Relaxed point defects in Cu2CdSiS4 (Pmn21)

Each is one defect in a periodic cell, named by the atoms that it adds and removes. Nearby atoms may have rearranged, and its site needn't be the most stable one. Unless it was free, the lattice is the bulk crystal's, which may come from another functional.

S in place of one Si atom (Cd8Cu16S33Si7, charge +2), relaxed in r2SCAN:
64
Lattice="7.6109 6.4396 -6.2391 7.6109 -6.4396 -6.2391 -7.6109 6.4396 -6.2391" pbc="T T T"
S 7.611 4.594 -16.626
S 5.48 7.456 -16.452
Cu 5.698 5.312 -15.602
S 11.401 1.825 -13.507
S 3.806 1.851 -13.507
S 3.824 8.328 -13.49
S 1.713 5.409 -13.287
S 5.902 5.421 -13.326
S 7.601 2.346 -13.085
Cu 1.889 1.129 -12.489
Cu 5.699 1.109 -12.489
Cu 9.5 1.109 -12.485
Cu 13.329 1.127 -12.487
Cd 3.827 4.179 -12.476
Si 7.605 4.403 -12.507
Cu 1.9 7.566 -12.486
Cu 5.787 7.58 -12.513
S -0.011 4.574 -10.385
S 7.604 4.582 -10.378
S 7.652 -1.743 -10.151
S 2.129 1.01 -10.215
S 5.502 1.036 -10.191
S 9.717 1.045 -10.192
S -2.103 7.477 -10.218
S 2.099 7.468 -10.208
S 5.523 7.478 -10.214
S 11.437 -2.324 -9.954
S 3.797 -2.319 -9.941
S 3.788 4.133 -9.939
Cd 0.001 2.19 -9.538
Cu 1.911 -1.131 -9.365
Si 3.802 2.062 -9.397
Si 11.422 2.068 -9.391
Cd 7.605 2.257 -9.374
Cu 5.691 5.317 -9.371
Cu -1.899 5.36 -9.356
Si 3.813 8.478 -9.408
Cd -0.002 8.715 -9.391
Cu 5.717 -1.198 -9.321
Cu 9.578 -1.142 -9.295
Cu 1.885 5.341 -9.347
S 3.792 1.892 -7.255
S 1.702 -1.029 -7.088
S 5.88 -1.037 -7.058
S -5.919 5.421 -7.089
S 1.646 5.449 -7.123
S 5.907 5.417 -7.093
S -1.714 5.48 -7.149
S 0.024 2.246 -6.934
S 7.605 -4.125 -6.822
S 7.612 2.321 -6.831
S -0.015 4.307 -6.36
Si 7.601 -2.061 -6.29
Cu 1.858 1.114 -6.258
Cu 5.707 1.127 -6.26
Cd -3.838 4.219 -6.254
Cd 3.83 4.217 -6.261
Si 7.606 4.395 -6.284
Cd 3.778 -2.283 -6.242
S 2.084 1.033 -3.966
S 3.807 -2.305 -3.702
Si 3.795 2.04 -3.17
Cu 1.904 -1.126 -3.126
Cd -0.007 2.285 -3.131

Cu in place of one S atom (Cd8Cu17S31Si8, charge +1), relaxed in r2SCAN:
64
Lattice="7.6109 6.4396 -6.2391 7.6109 -6.4396 -6.2391 -7.6109 6.4396 -6.2391" pbc="T T T"
S 7.611 4.568 -16.617
S 5.558 7.515 -16.389
Cu 5.68 5.332 -15.656
S 3.797 1.858 -13.489
S 11.424 1.857 -13.489
S 3.791 8.38 -13.486
S 5.926 5.374 -13.373
S 1.698 5.419 -13.31
S 7.61 2.305 -13.068
Cu 5.713 1.118 -12.478
Cu 9.506 1.119 -12.478
Cd 3.778 4.185 -12.492
Si 7.61 4.366 -12.497
Cu 1.896 7.574 -12.479
Cu 13.347 1.148 -12.435
Cu 1.873 1.151 -12.436
Cu 5.427 7.308 -12.399
S 7.611 -1.823 -10.404
S 7.612 4.589 -10.376
S 0.001 4.543 -10.348
S 5.492 1.032 -10.197
S 9.729 1.034 -10.197
S 2.053 1.077 -10.15
S -2.114 7.472 -10.201
S 2.114 7.472 -10.203
S 5.538 7.496 -10.183
S 3.812 4.132 -9.95
S 3.818 -2.312 -9.943
S 11.403 -2.312 -9.943
Cu 1.932 -1.106 -9.417
Cu 5.715 -1.118 -9.355
Cu 9.506 -1.116 -9.354
Si 3.795 2.063 -9.399
Si 11.427 2.063 -9.4
Cd 7.61 2.244 -9.376
Cu -1.913 5.314 -9.357
Cu 1.914 5.315 -9.356
Cu 5.695 5.321 -9.352
Si 3.796 8.505 -9.386
Cd 0 8.675 -9.38
Cd -0.001 2.281 -9.089
S 3.82 1.941 -7.246
S 1.684 -1.068 -7.134
S 5.912 -1.02 -7.071
S -5.92 5.437 -7.076
S -1.689 5.42 -7.092
S 1.689 5.42 -7.092
S 5.92 5.436 -7.078
S 7.61 -4.103 -6.816
S 7.611 2.327 -6.835
Cu 0.003 2.065 -6.469
Cd 3.833 -2.256 -6.252
Si 0 4.345 -6.313
Si 7.611 4.398 -6.274
Si 7.611 -2.042 -6.244
Cu 2.186 0.865 -6.161
Cu 5.715 1.134 -6.238
Cd -3.804 4.279 -6.242
Cd 3.804 4.281 -6.242
S 2.074 1.056 -3.945
S 3.799 -2.308 -3.711
Cu 1.917 -1.118 -3.11
Si 3.814 2.066 -3.147
Cd 0.001 2.334 -3.093
